Relaxed surfaces of PtGeSe (P213)

Miller indices refer to the conventional cell with roughly a = 6.0 Å. A slab's termination, or an adsorbate's site, needn't be the most stable one. Unless it was free, the lattice is the bulk crystal's, which may come from another functional.

A (100) slab (8 Ge, 8 Pt and 8 Se atoms), relaxed in r2SCAN+rVV10:
24
Lattice="6.039 0 0 0 6.039 0 0 0 24.7077" pbc="T T F"
Se 0.904 3.955 7.048
Ge 2.306 1.12 7.653
Pt 3.227 3.252 7.671
Pt 0.177 0.115 7.986
Ge 5.417 2.44 8.348
Se 3.882 5.438 8.442
Se 2.228 2.058 10.196
Ge 0.725 5.1 10.192
Pt 5.961 2.882 10.776
Pt 2.975 5.801 10.925
Se 5.315 0.532 11.521
Ge 3.723 3.538 11.498
Ge 2.316 0.519 13.21
Se 0.724 3.552 13.186
Pt 3.064 2.782 13.783
Pt 0.078 5.902 13.932
Ge 5.314 2.081 14.516
Se 3.811 5.078 14.512
Se 2.157 2.418 16.265
Ge 0.622 5.46 16.359
Pt 5.862 3.135 16.722
Pt 2.812 0.233 17.037
Ge 3.733 4.14 17.054
Se 5.135 0.936 17.66

A (110) slab (12 Ge, 12 Pt and 12 Se atoms), relaxed in r2SCAN+rVV10:
36
Lattice="6.039 0 0 0 8.5405 0 0 0 26.9167" pbc="T T F"
Se 2.282 7.658 7.104
Se 3.732 3.418 7.913
Pt 6.007 4.31 8.301
Ge 2.184 5.351 8.322
Pt 0.061 8.41 8.256
Ge 0.749 2.063 9.024
Ge 3.735 8.465 9.038
Pt 2.971 2.069 10.124
Ge 5.28 5.429 10.3
Pt 3.069 6.419 10.312
Se 0.712 7.378 10.341
Se 5.358 2.129 11.155
Se 2.311 4.221 11.385
Ge 2.336 1.031 12.332
Pt 6.006 4.308 12.364
Pt 0.059 0.02 12.472
Se 3.745 7.57 12.45
Ge 3.744 4.266 13.382
Ge 0.725 6.41 13.534
Pt 3.078 2.115 14.445
Se 0.726 3.105 14.467
Ge 5.355 1.104 14.585
Pt 2.986 6.367 14.552
Se 5.33 6.455 15.532
Se 2.338 0.006 15.762
Se 3.732 3.298 16.576
Pt 0.049 4.257 16.605
Ge 2.26 5.247 16.616
Pt 5.99 0.066 16.793
Ge 3.769 0.072 17.892
Ge 0.716 2.21 17.879
Ge 5.204 5.324 18.594
Pt 2.987 6.365 18.616
Pt 3.081 2.266 18.661
Se 0.713 7.258 19.004
Se 5.302 3.018 19.813

A (201) slab (16 Ge, 16 Pt and 16 Se atoms), relaxed in r2SCAN+rVV10:
48
Lattice="6.039 0 0 0 13.5037 0 0 0 24.4763" pbc="T T F"
Ge 3.133 1.773 7.116
Pt 3.109 4.053 7.75
Se 2.17 6.37 7.747
Se 3.798 9.72 7.68
Pt 6.034 10.733 7.846
Ge 2.238 11.524 7.849
Se 5.493 4.263 8.223
Se 0.722 1.072 8.39
Pt 3.088 0.047 8.838
Pt 5.973 6.654 8.888
Ge 5.361 12.662 9.174
Ge 0.754 8.893 9.316
Ge 3.677 6.968 9.669
Ge 2.36 3.687 9.991
Pt 0.106 2.745 10.236
Pt 2.988 9.322 10.211
Se 3.792 1.766 10.535
Se 2.334 11.796 10.663
Se 5.34 9.748 11.125
Se 0.749 6.369 11.265
Pt 3.087 5.401 11.522
Pt 6.026 12.229 11.526
Ge 0.772 1.046 11.917
Ge 5.363 4.473 11.866
Ge 2.344 9.031 12.611
Ge 3.792 12.458 12.559
Pt 3.007 1.275 12.951
Pt 0.067 8.102 12.954
Se 3.769 7.134 13.211
Se 2.32 3.755 13.351
Se 5.353 1.708 13.813
Se 0.772 11.737 13.941
Pt 3.126 10.759 14.24
Pt 6.007 4.182 14.265
Ge 5.379 9.816 14.485
Ge 0.658 6.535 14.807
Ge 3.773 4.611 15.16
Ge 2.341 0.841 15.303
Pt 2.954 6.85 15.589
Pt 0.068 13.457 15.638
Se 3.742 12.432 16.086
Se 2.473 9.241 16.253
Ge 5.258 1.98 16.627
Pt 3.015 2.771 16.63
Se 5.19 7.134 16.73
Pt 0.09 9.451 16.726
Se 0.779 3.783 16.796
Ge 0.113 11.731 17.36

A (210) slab (16 Ge, 16 Pt and 16 Se atoms), relaxed in r2SCAN+rVV10:
48
Lattice="6.039 0 0 0 13.5037 0 0 0 25.6621" pbc="T T F"
Se 3.749 2.064 7.087
Se 2.278 6.367 7.593
Pt 6.02 2.836 7.687
Ge 0.852 0.557 7.782
Ge 2.193 3.815 8.025
Pt 2.974 0.168 8.838
Pt 0.084 6.677 8.916
Se 5.344 13.145 9.538
Se 3.756 9.822 9.617
Ge 3.774 6.469 9.658
Ge 5.269 3.206 9.945
Pt 0.006 10.77 10.145
Pt 3.061 4.14 10.261
Ge 2.318 11.715 10.281
Ge 0.755 8.461 10.466
Se 2.248 1.722 10.58
Se 0.722 5.02 10.618
Pt 2.993 8.064 11.419
Pt 5.958 1.416 11.473
Ge 3.705 1.017 12.407
Se 5.347 7.801 12.426
Ge 5.291 11.137 12.48
Pt 3.037 12.146 12.649
Se 3.718 4.499 12.677
Pt 0.018 5.409 13.014
Se 0.698 13.056 12.985
Ge 2.271 6.418 13.182
Se 2.327 9.754 13.236
Ge 0.685 3.034 13.255
Pt 2.938 2.636 14.189
Pt 6.013 9.49 14.243
Se 3.741 12.535 15.044
Se 5.267 2.33 15.082
Ge 3.775 9.094 15.197
Ge 5.338 5.84 15.381
Pt 0.042 13.414 15.401
Pt 3.026 6.785 15.517
Ge 2.25 0.845 15.717
Se 0.736 7.733 16.045
Ge 0.754 11.086 16.005
Se 2.324 4.41 16.124
Pt 3.103 10.878 16.746
Pt 5.994 3.883 16.824
Ge 5.213 0.236 17.637
Ge 3.871 3.494 17.88
Pt 3 1.215 17.975
Se 5.297 11.187 18.069
Se 0.73 1.987 18.575
